Relaxed structures from a DFT study of B on In's site in free-standing monolayer InSe

They can include metastable forms and reference structures, such as a clean host or a free molecule. Learned potentials proposed many of the starting structures, and made any amorphous part.

A slab (BIn127Se128, charge +2), relaxed in r2SCAN+rVV10:
256
Lattice="32.0571 0 0 -16.0285 27.7622 0 0 0 21" pbc="T T F"
Se 4.065 2.346 7.743
Se 27.992 2.346 7.744
Se 16.029 23.069 7.743
Se 0 2.492 7.756
Se -2.017 5.818 7.826
Se 2.017 5.818 7.826
Se -11.998 23.106 7.824
Se 11.998 23.106 7.824
Se -13.871 26.517 7.759
Se 13.871 26.517 7.759
Se -9.981 26.6 7.826
Se 9.981 26.601 7.826
Se 8.047 2.315 7.867
Se 12.037 2.312 7.899
Se 16.029 2.31 7.911
Se 20.021 2.312 7.899
Se 24.01 2.316 7.867
Se 6.029 5.811 7.867
Se 10.031 5.791 7.893
Se 14.03 5.784 7.911
Se 18.028 5.784 7.911
Se 22.026 5.791 7.893
Se 26.028 5.811 7.868
Se -4.013 9.27 7.887
Se 0 9.271 7.867
Se 4.013 9.27 7.887
Se 8.02 9.268 7.899
Se 12.024 9.258 7.911
Se 16.029 9.254 7.914
Se 20.033 9.258 7.911
Se 24.037 9.268 7.899
Se -6.011 12.729 7.911
Se -2.004 12.733 7.901
Se 2.004 12.733 7.901
Se 6.011 12.729 7.911
Se 10.015 12.726 7.911
Se 14.023 12.72 7.911
Se 18.034 12.72 7.911
Se 22.042 12.726 7.912
Se -8.01 16.191 7.911
Se -4.005 16.196 7.912
Se 0 16.198 7.912
Se 4.005 16.196 7.912
Se 8.01 16.191 7.911
Se 12.012 16.182 7.898
Se 16.029 16.179 7.893
Se 20.045 16.182 7.899
Se 14.01 19.635 7.867
Se 18.047 19.635 7.867
Se -10.006 19.651 7.887
Se -6.003 19.66 7.901
Se -2.001 19.663 7.912
Se 2.001 19.663 7.912
Se 6.003 19.66 7.9
Se 10.006 19.651 7.886
Se -8 23.127 7.866
Se -3.999 23.131 7.9
Se 0 23.133 7.912
Se 4 23.131 7.901
Se 8 23.127 7.866
Se -5.993 26.602 7.887
Se -1.999 26.603 7.911
Se 1.999 26.603 7.911
Se 5.994 26.602 7.887
In 0 0.001 8.113
In 8.048 0.004 9.144
In 24.01 0.004 9.145
In 4.111 0.079 9.055
In 27.946 0.079 9.056
In 2.124 3.519 9.053
In 6.062 3.5 9.111
In 25.995 3.5 9.111
In 29.933 3.519 9.053
In 0 6.963 9.114
In 4.027 6.967 9.144
In 28.03 6.967 9.145
In 12.008 20.791 9.143
In 16.029 20.762 9.11
In 20.049 20.791 9.143
In 14.041 24.163 9.052
In 18.016 24.163 9.053
In -9.998 24.281 9.113
In 9.998 24.281 9.113
In 12.034 0.003 9.181
In 16.029 0.001 9.193
In 20.023 0.003 9.181
In 10.049 3.483 9.166
In 14.034 3.475 9.188
In 18.024 3.475 9.189
In 22.009 3.483 9.166
In 12.033 6.947 9.185
In 16.029 6.944 9.193
In 20.024 6.947 9.186
In 8.041 6.96 9.166
In 24.017 6.96 9.166
In -6.019 10.42 9.181
In -2.003 10.424 9.164
In 2.004 10.424 9.164
In 6.02 10.42 9.181
In 10.026 10.416 9.189
In 14.028 10.409 9.193
In 18.029 10.409 9.193
In 22.031 10.416 9.189
In -8.015 13.88 9.193
In -4.007 13.885 9.188
In 0 13.887 9.184
In 4.007 13.885 9.188
In 8.015 13.88 9.193
In 12.021 13.871 9.188
In 16.029 13.867 9.185
In 20.036 13.871 9.189
In -6.007 17.349 9.188
In 6.007 17.349 9.187
In 10.014 17.338 9.181
In 14.021 17.318 9.165
In 18.037 17.318 9.166
In 22.043 17.338 9.181
In -2.002 17.352 9.192
In 2.002 17.352 9.191
In -8.003 20.815 9.163
In -4.001 20.818 9.183
In 0 20.82 9.191
In 4.002 20.818 9.183
In 8.003 20.815 9.163
In -5.999 24.285 9.163
In -2 24.289 9.187
In 2 24.289 9.187
In 5.999 24.286 9.164
In 4.016 0.119 11.83
In 28.041 0.119 11.83
In 2.112 3.419 11.828
In 29.945 3.419 11.828
In 14.124 24.224 11.827
In 17.933 24.224 11.827
In 7.99 0.004 11.933
In 24.067 0.004 11.934
In 6.056 3.496 11.905
In 26.001 3.496 11.906
In 0 6.92 11.893
In 3.999 6.917 11.933
In 28.059 6.917 11.934
In -1.998 10.402 11.95
In 1.999 10.402 11.95
In -8.019 20.831 11.949
In 8.019 20.83 11.949
In 12.038 20.841 11.932
In 16.029 20.768 11.904
In 20.019 20.841 11.933
In -10.034 24.302 11.892
In -6.02 24.292 11.949
In 6.021 24.292 11.949
In 10.034 24.302 11.892
In 12.012 0.001 11.968
In 16.029 0 11.979
In 20.045 0.001 11.967
In 10.039 3.478 11.952
In 14.03 3.471 11.975
In 18.027 3.471 11.975
In 22.018 3.478 11.952
In 12.028 6.945 11.972
In 16.029 6.942 11.979
In 20.029 6.945 11.972
In 8.031 6.955 11.952
In 24.026 6.955 11.952
In -6.007 10.402 11.968
In 6.007 10.402 11.968
In 10.021 10.414 11.975
In 14.026 10.41 11.979
In 18.031 10.41 11.979
In 22.036 10.414 11.975
In -8.014 13.881 11.98
In -4.005 13.879 11.974
In 0 13.878 11.97
In 4.005 13.879 11.974
In 8.014 13.881 11.979
In 12.02 13.876 11.975
In 16.029 13.873 11.972
In 20.037 13.876 11.975
In 14.021 17.33 11.951
In 18.036 17.33 11.951
In -10.024 17.358 11.968
In -6.012 17.355 11.973
In -2.004 17.351 11.977
In 2.004 17.351 11.977
In 6.012 17.355 11.973
In 10.024 17.358 11.968
In -4.009 20.823 11.969
In 0 20.822 11.977
In 4.01 20.823 11.969
In -2.007 24.291 11.973
In 2.007 24.291 11.973
B 0 0.001 12.577
Se 0 1.957 12.812
Se -14.334 26.783 12.813
Se 14.334 26.783 12.813
Se 4.033 2.329 13.21
Se 8.005 2.313 13.205
Se 12.015 2.312 13.245
Se 20.042 2.312 13.245
Se 24.052 2.313 13.206
Se 28.025 2.329 13.211
Se -1.964 5.671 13.157
Se 1.964 5.671 13.157
Se 6.006 5.776 13.205
Se 10.011 5.78 13.237
Se 22.046 5.78 13.237
Se 26.052 5.776 13.206
Se -3.988 9.212 13.222
Se 0 9.197 13.208
Se 3.988 9.211 13.221
Se 8.01 9.249 13.245
Se 24.048 9.249 13.245
Se -6.005 12.711 13.248
Se -2 12.701 13.24
Se 2 12.701 13.24
Se 6.006 12.711 13.247
Se -8.023 16.206 13.247
Se 8.023 16.206 13.247
Se 12.024 16.201 13.245
Se 16.029 16.202 13.236
Se 20.033 16.201 13.245
Se -10.045 19.703 13.221
Se -6.029 19.68 13.24
Se 6.029 19.679 13.24
Se 10.045 19.703 13.22
Se 14.029 19.673 13.204
Se 18.028 19.673 13.205
Se -4.029 23.144 13.24
Se 0 23.14 13.25
Se 4.029 23.144 13.24
Se 16.029 23.105 13.208
Se -12.099 23.227 13.156
Se -8.063 23.164 13.208
Se 8.063 23.163 13.208
Se 12.099 23.227 13.156
Se -10.135 26.627 13.157
Se -6.057 26.61 13.221
Se -2.017 26.607 13.247
Se 2.018 26.607 13.247
Se 6.057 26.61 13.221
Se 10.135 26.627 13.157
Se 16.029 2.312 13.255
Se 14.023 5.782 13.252
Se 18.034 5.782 13.253
Se 12.019 9.253 13.253
Se 16.029 9.254 13.257
Se 20.038 9.253 13.253
Se 10.017 12.725 13.255
Se 14.025 12.727 13.252
Se 18.033 12.727 13.252
Se 22.04 12.725 13.255
Se -4.011 16.192 13.25
Se 0 16.187 13.251
Se 4.011 16.192 13.25
Se -2.01 19.668 13.251
Se 2.01 19.668 13.251

A slab (BIn71Se72, charge +1, net moment 1 μB), relaxed in rev-vdW-DF2:
144
Lattice="24.2958 0 0 -12.1479 21.0408 0 0 0 21" pbc="T T F"
Se 4.086 2.359 7.748
Se 20.209 2.359 7.749
Se 12.147 16.322 7.75
Se 8.111 2.339 7.848
Se 16.184 2.338 7.849
Se -2.027 5.867 7.786
Se 2.026 5.868 7.785
Se 6.081 5.855 7.848
Se 18.215 5.855 7.848
Se -4.054 9.352 7.85
Se 0 9.359 7.827
Se 10.117 12.847 7.849
Se 14.178 12.847 7.848
Se -6.076 12.854 7.85
Se -2.025 12.858 7.834
Se 2.025 12.859 7.835
Se -8.081 16.352 7.787
Se -4.043 16.362 7.827
Se 0 16.366 7.835
Se 4.043 16.362 7.828
Se 8.08 16.352 7.789
Se -6.053 19.862 7.785
Se 6.053 19.862 7.789
Se 12.148 2.339 7.859
Se 10.126 5.846 7.867
Se 14.17 5.846 7.867
Se 12.148 9.349 7.867
Se 4.054 9.352 7.85
Se 8.1 9.351 7.859
Se 16.196 9.351 7.858
Se 6.076 12.855 7.851
Se -2.022 19.876 7.85
Se 2.022 19.876 7.851
Se 0 2.219 8.041
Se -10.227 19.931 8.04
Se 10.226 19.931 8.04
In 4.102 0.033 9.038
In 20.195 0.034 9.041
In 2.08 3.536 9.038
In 22.215 3.536 9.04
In 10.126 17.473 9.041
In 14.169 17.472 9.04
In 12.148 0.003 9.147
In 6.084 3.513 9.114
In 18.211 3.513 9.115
In -4.046 7.014 9.128
In 0 7.018 9.096
In 4.045 7.014 9.127
In -2.023 10.524 9.127
In 2.023 10.524 9.127
In 6.076 10.52 9.147
In 18.219 10.519 9.147
In -8.097 14.03 9.128
In -4.045 14.027 9.127
In 0 14.027 9.125
In 4.045 14.027 9.128
In 8.097 14.03 9.129
In 12.148 14.014 9.115
In -6.07 17.532 9.096
In -2.022 17.531 9.127
In 2.022 17.531 9.128
In 6.07 17.532 9.099
In -4.051 21.038 9.127
In 4.051 21.038 9.129
In 10.13 3.509 9.152
In 14.166 3.509 9.153
In 8.103 7.018 9.152
In 12.148 7.014 9.163
In 16.192 7.018 9.152
In 10.121 10.514 9.153
In 14.174 10.514 9.152
In -0.001 0 9.575
In 4.045 0.089 11.833
In 20.254 0.088 11.836
In 2.099 3.459 11.833
In 22.197 3.457 11.834
In 10.202 17.497 11.836
In 14.092 17.495 11.834
In 6.085 3.513 11.925
In 18.21 3.513 11.926
In -4.027 6.982 11.94
In 0 6.986 11.902
In 4.027 6.982 11.939
In -2.02 10.515 11.933
In 2.02 10.515 11.933
In -4.052 14.034 11.933
In 0 14.027 11.933
In 4.051 14.034 11.935
In 12.148 14.014 11.927
In -8.115 14.063 11.94
In 8.115 14.063 11.941
In -6.098 17.548 11.902
In -2.032 17.533 11.933
In 2.031 17.533 11.935
In 6.097 17.547 11.905
In -4.088 21.037 11.939
In 4.088 21.038 11.941
B -0.001 0 11.984
In 12.148 0 11.956
In 10.126 3.505 11.959
In 14.169 3.505 11.96
In 8.098 7.017 11.959
In 12.148 7.014 11.97
In 16.197 7.017 11.959
In -6.074 10.521 11.955
In 6.074 10.521 11.956
In 10.12 10.519 11.96
In 14.175 10.519 11.959
Se 0 1.936 12.755
Se -10.472 20.074 12.755
Se 10.473 20.074 12.76
Se 4.052 2.34 13.232
Se 8.084 2.331 13.229
Se 16.211 2.332 13.231
Se 20.243 2.34 13.234
Se -1.983 5.749 13.196
Se 1.983 5.75 13.196
Se 6.061 5.836 13.229
Se 18.234 5.836 13.23
Se -4.036 9.327 13.221
Se 0 9.314 13.21
Se 4.035 9.327 13.221
Se -6.088 12.882 13.221
Se -2.028 12.857 13.222
Se 2.027 12.856 13.222
Se 6.088 12.882 13.223
Se 10.125 12.873 13.231
Se 14.171 12.874 13.23
Se -8.161 16.448 13.196
Se -4.082 16.384 13.21
Se 0 16.369 13.222
Se 4.081 16.383 13.212
Se 8.161 16.448 13.197
Se 12.148 16.361 13.233
Se -6.177 19.884 13.196
Se -2.053 19.872 13.221
Se 2.052 19.872 13.223
Se 6.177 19.884 13.197
Se 12.148 2.333 13.251
Se 10.117 5.841 13.252
Se 14.179 5.841 13.252
Se 8.094 9.354 13.251
Se 12.148 9.359 13.252
Se 16.201 9.354 13.251

A slab (BIn127Se128, charge +1, net moment 1 μB), relaxed in r2SCAN+rVV10:
256
Lattice="32.0571 0 0 -16.0285 27.7622 0 0 0 21" pbc="T T F"
Se 4.044 2.335 7.76
Se 28.012 2.335 7.761
Se -2.006 5.806 7.806
Se 2.005 5.807 7.805
Se -12.003 23.123 7.806
Se 12.003 23.123 7.809
Se 16.028 23.092 7.762
Se -9.998 26.595 7.805
Se 9.998 26.596 7.809
Se 8.03 2.313 7.87
Se 12.029 2.313 7.889
Se 16.029 2.312 7.899
Se 20.028 2.313 7.89
Se 24.027 2.313 7.871
Se 6.018 5.798 7.87
Se 10.022 5.787 7.888
Se 14.027 5.784 7.9
Se 18.03 5.784 7.9
Se 22.034 5.787 7.888
Se 26.039 5.798 7.871
Se -4.01 9.259 7.881
Se 0 9.263 7.864
Se 4.01 9.259 7.881
Se 8.017 9.261 7.89
Se 12.022 9.256 7.9
Se 16.028 9.254 7.903
Se 20.035 9.256 7.9
Se 24.04 9.261 7.89
Se -6.011 12.725 7.898
Se -2.004 12.729 7.885
Se 2.004 12.729 7.885
Se 6.011 12.725 7.898
Se 10.017 12.725 7.899
Se 14.024 12.723 7.9
Se 18.033 12.723 7.9
Se 22.04 12.725 7.899
Se -8.014 16.194 7.898
Se -4.007 16.195 7.894
Se 0 16.196 7.893
Se 4.007 16.195 7.894
Se 8.014 16.194 7.898
Se 12.018 16.188 7.889
Se 16.028 16.189 7.888
Se 20.039 16.188 7.889
Se -10.015 19.661 7.881
Se -6.007 19.662 7.886
Se -2.002 19.664 7.893
Se 2.002 19.664 7.893
Se 6.007 19.662 7.886
Se 10.015 19.661 7.882
Se 14.016 19.652 7.871
Se 18.04 19.652 7.871
Se -8.006 23.131 7.864
Se -4.003 23.134 7.886
Se 0 23.135 7.894
Se 4.003 23.133 7.885
Se 8.006 23.131 7.865
Se -6.006 26.606 7.881
Se -2.003 26.606 7.898
Se 2.003 26.606 7.898
Se 6.006 26.605 7.882
Se 0 2.208 8.071
Se -14.117 26.658 8.071
Se 14.116 26.658 8.071
In 4.071 0.042 9.051
In 27.987 0.043 9.054
In 2.072 3.505 9.051
In 6.022 3.477 9.116
In 26.034 3.477 9.118
In 29.984 3.504 9.052
In -4.003 6.943 9.136
In 0 6.942 9.106
In 4.002 6.943 9.135
In -12.017 20.824 9.136
In 12.017 20.825 9.138
In 16.028 20.808 9.118
In 14.03 24.217 9.053
In 18.026 24.216 9.052
In -10.016 24.291 9.106
In 10.016 24.291 9.109
In -8.015 27.757 9.135
In 8.014 27.757 9.138
In 12.024 0.001 9.166
In 16.029 0 9.176
In 20.034 0.003 9.17
In 10.03 3.474 9.159
In 14.028 3.471 9.175
In 18.029 3.471 9.175
In 22.027 3.474 9.16
In 8.023 6.95 9.159
In 12.025 6.943 9.173
In 16.029 6.942 9.179
In 20.032 6.943 9.174
In 24.033 6.95 9.159
In -6.014 10.412 9.17
In -2.003 10.416 9.152
In 2.003 10.416 9.152
In 6.014 10.412 9.17
In 10.02 10.413 9.175
In 14.026 10.41 9.179
In 18.031 10.41 9.179
In 22.037 10.413 9.175
In -8.014 13.881 9.176
In -4.006 13.883 9.169
In 0 13.883 9.165
In 4.006 13.883 9.169
In 8.014 13.881 9.176
In 12.021 13.878 9.175
In 16.028 13.877 9.173
In 20.037 13.878 9.175
In -10.018 17.349 9.166
In 10.018 17.349 9.166
In 14.022 17.339 9.16
In 18.035 17.339 9.159
In -6.009 17.352 9.169
In -2.003 17.352 9.17
In 2.003 17.352 9.17
In 6.009 17.352 9.169
In -8.009 20.82 9.152
In -4.005 20.821 9.165
In 0 20.821 9.17
In 4.005 20.821 9.165
In 8.009 20.82 9.153
In -6.006 24.289 9.152
In -2.003 24.29 9.169
In 2.003 24.29 9.169
In 6.006 24.289 9.153
In -0.001 0 9.549
In 4.013 0.095 11.82
In 28.046 0.094 11.823
In 2.088 3.428 11.82
In 29.969 3.427 11.821
In 14.104 24.243 11.823
In 17.952 24.241 11.821
In 6.02 3.476 11.907
In 10.022 3.47 11.944
In 22.035 3.47 11.945
In 26.036 3.476 11.909
In -3.981 6.904 11.927
In 0 6.908 11.891
In 3.981 6.904 11.926
In 8.016 6.945 11.944
In 24.041 6.945 11.944
In -1.998 10.398 11.937
In 1.998 10.398 11.937
In 14.022 17.348 11.945
In 18.035 17.348 11.944
In -8.022 20.833 11.937
In 8.022 20.833 11.938
In 16.028 20.81 11.91
In -12.04 20.862 11.927
In 12.04 20.862 11.928
In -10.046 24.308 11.891
In -6.024 24.293 11.937
In 6.024 24.293 11.938
In 10.046 24.308 11.893
In -8.059 27.758 11.926
In 8.058 27.758 11.928
B -0.001 0 11.974
In 12.005 0 11.952
In 16.029 -0.002 11.962
In 20.052 0.001 11.957
In 14.025 3.468 11.961
In 18.032 3.468 11.961
In 12.021 6.94 11.959
In 16.029 6.94 11.965
In 20.037 6.94 11.961
In -6.003 10.397 11.956
In 6.003 10.397 11.957
In 10.016 10.412 11.961
In 14.025 10.411 11.965
In 18.032 10.411 11.965
In 22.041 10.412 11.961
In -8.013 13.882 11.962
In -4.004 13.877 11.955
In 0 13.876 11.951
In 4.004 13.877 11.955
In 8.013 13.882 11.962
In 12.02 13.882 11.961
In 16.028 13.882 11.959
In 20.038 13.882 11.961
In -10.026 17.365 11.952
In -6.013 17.356 11.955
In -2.004 17.351 11.956
In 2.004 17.351 11.956
In 6.013 17.356 11.955
In 10.026 17.365 11.952
In -4.012 20.824 11.951
In 0 20.823 11.956
In 4.012 20.824 11.951
In -2.009 24.291 11.955
In 2.009 24.291 11.955
Se 0 1.932 12.712
Se -14.355 26.797 12.712
Se 14.357 26.797 12.717
Se 4.01 2.316 13.211
Se 7.996 2.307 13.197
Se 12.012 2.312 13.229
Se 16.029 2.311 13.237
Se 20.045 2.311 13.234
Se 24.06 2.308 13.199
Se 28.046 2.316 13.213
Se -1.961 5.683 13.174
Se 1.961 5.683 13.173
Se 5.996 5.772 13.197
Se 10.007 5.777 13.225
Se 14.021 5.781 13.237
Se 18.036 5.781 13.237
Se 22.05 5.778 13.226
Se 26.06 5.772 13.198
Se -3.988 9.212 13.207
Se 0 9.201 13.194
Se 3.988 9.212 13.207
Se 8.007 9.247 13.234
Se 24.05 9.248 13.234
Se 12.017 9.252 13.237
Se 16.028 9.254 13.24
Se 20.04 9.252 13.237
Se -6.005 12.712 13.229
Se -2.001 12.704 13.223
Se 2.001 12.704 13.223
Se 6.005 12.712 13.229
Se 10.016 12.726 13.237
Se 14.024 12.729 13.237
Se 18.033 12.729 13.237
Se 22.041 12.726 13.237
Se -8.022 16.206 13.229
Se -4.01 16.193 13.229
Se 0 16.189 13.228
Se 4.01 16.193 13.229
Se 8.022 16.206 13.229
Se 12.024 16.203 13.229
Se 16.029 16.207 13.226
Se 20.033 16.203 13.229
Se -10.045 19.703 13.207
Se -6.026 19.678 13.224
Se -2.009 19.668 13.228
Se 2.009 19.668 13.228
Se 6.026 19.678 13.224
Se 10.045 19.703 13.208
Se 14.029 19.683 13.199
Se 18.029 19.683 13.198
Se -4.026 23.142 13.224
Se 0 23.139 13.229
Se 4.026 23.143 13.223
Se 16.028 23.131 13.212
Se -12.088 23.222 13.173
Se -8.06 23.162 13.194
Se 8.059 23.161 13.196
Se 12.088 23.222 13.175
Se -10.127 26.62 13.173
Se -6.057 26.61 13.207
Se -2.017 26.606 13.229
Se 2.017 26.606 13.229
Se 6.057 26.61 13.209
Se 10.127 26.62 13.175

A slab (BIn71Se72), relaxed in rev-vdW-DF2:
144
Lattice="24.2958 0 0 -12.1479 21.0408 0 0 0 21" pbc="T T F"
Se 4.07 2.35 7.757
Se 8.104 2.336 7.849
Se 16.193 2.336 7.85
Se 20.226 2.35 7.757
Se -2.022 5.847 7.803
Se 2.022 5.847 7.802
Se 6.075 5.85 7.849
Se 18.221 5.85 7.849
Se 0 9.354 7.842
Se 10.119 12.855 7.85
Se 14.177 12.855 7.849
Se 12.148 16.341 7.756
Se -8.095 16.366 7.803
Se -4.047 16.363 7.842
Se 4.047 16.364 7.842
Se 8.095 16.366 7.801
Se -6.073 19.868 7.801
Se 6.073 19.868 7.802
Se 12.148 2.336 7.856
Se 10.123 5.845 7.859
Se 14.173 5.845 7.859
Se -4.051 9.349 7.86
Se 4.051 9.349 7.86
Se 8.097 9.352 7.856
Se 12.148 9.352 7.859
Se 16.199 9.352 7.856
Se -6.077 12.858 7.859
Se -2.024 12.858 7.851
Se 2.024 12.858 7.851
Se 6.077 12.858 7.86
Se 0 16.365 7.851
Se -2.026 19.874 7.86
Se 2.026 19.874 7.859
Se 0 2.194 7.98
Se -10.247 19.944 7.981
Se 10.248 19.943 7.983
In 4.049 0.019 9.058
In 12.148 0 9.149
In 20.247 0.02 9.059
In 2.041 3.496 9.058
In 6.06 3.499 9.113
In 10.123 3.504 9.145
In 14.173 3.505 9.145
In 18.236 3.499 9.114
In 22.254 3.495 9.059
In -4.034 7 9.131
In 0 7.002 9.107
In 4.034 7 9.131
In 8.097 7.015 9.145
In 12.148 7.014 9.149
In 16.199 7.015 9.145
In -6.074 10.52 9.15
In -2.021 10.52 9.139
In 2.021 10.52 9.139
In 6.074 10.52 9.15
In 10.121 10.522 9.145
In 14.175 10.522 9.145
In -8.102 14.047 9.131
In -4.048 14.03 9.139
In 0 14.027 9.142
In 4.048 14.03 9.139
In 8.102 14.048 9.131
In 12.148 14.043 9.115
In -6.084 17.54 9.107
In -2.027 17.531 9.139
In 2.027 17.531 9.139
In 6.084 17.539 9.107
In 10.141 17.523 9.058
In 14.153 17.524 9.058
In -4.069 21.034 9.131
In 4.069 21.033 9.131
In 0.001 0.001 9.604
B 0.001 0.001 11.936
In 3.977 0.061 11.852
In 20.319 0.062 11.852
In 2.041 3.413 11.852
In 22.255 3.412 11.852
In 6.057 3.498 11.924
In 18.239 3.497 11.924
In -4.015 6.968 11.942
In 0 6.974 11.913
In 4.016 6.968 11.942
In -2.02 10.511 11.945
In 2.02 10.511 11.945
In -4.055 14.036 11.945
In 0 14.027 11.949
In 4.055 14.036 11.945
In 12.148 14.047 11.925
In -8.121 14.079 11.942
In 8.121 14.08 11.942
In -2.035 17.534 11.945
In 2.035 17.535 11.945
In -6.108 17.554 11.913
In 6.109 17.554 11.913
In 10.213 17.566 11.852
In 14.081 17.568 11.852
In -4.105 21.034 11.941
In 4.105 21.034 11.942
In 12.148 -0.002 11.957
In 10.12 3.501 11.95
In 14.176 3.501 11.95
In 8.092 7.014 11.95
In 12.148 7.014 11.955
In 16.204 7.014 11.95
In -6.072 10.521 11.957
In 6.072 10.521 11.957
In 10.12 10.526 11.95
In 14.176 10.526 11.95
Se 0 1.908 12.866
Se -10.495 20.088 12.865
Se 10.496 20.087 12.863
Se 4.041 2.333 13.235
Se 8.08 2.334 13.222
Se 12.148 2.337 13.244
Se 16.216 2.334 13.222
Se 20.256 2.333 13.237
Se -1.983 5.737 13.197
Se 1.983 5.737 13.197
Se 6.062 5.831 13.223
Se 10.118 5.841 13.238
Se 14.178 5.841 13.239
Se 18.234 5.831 13.223
Se -4.039 9.322 13.224
Se 0 9.311 13.219
Se 4.039 9.322 13.224
Se 8.098 9.352 13.244
Se 12.148 9.358 13.238
Se 16.198 9.352 13.244
Se -6.094 12.882 13.224
Se -2.03 12.855 13.233
Se 2.03 12.855 13.233
Se 6.094 12.882 13.224
Se 10.129 12.876 13.222
Se 14.167 12.876 13.223
Se -4.084 16.385 13.219
Se 0 16.371 13.233
Se 4.084 16.385 13.218
Se 12.148 16.376 13.237
Se -8.171 16.455 13.196
Se 8.171 16.455 13.198
Se -6.187 19.89 13.198
Se -2.055 19.878 13.224
Se 2.056 19.878 13.224
Se 6.188 19.89 13.198
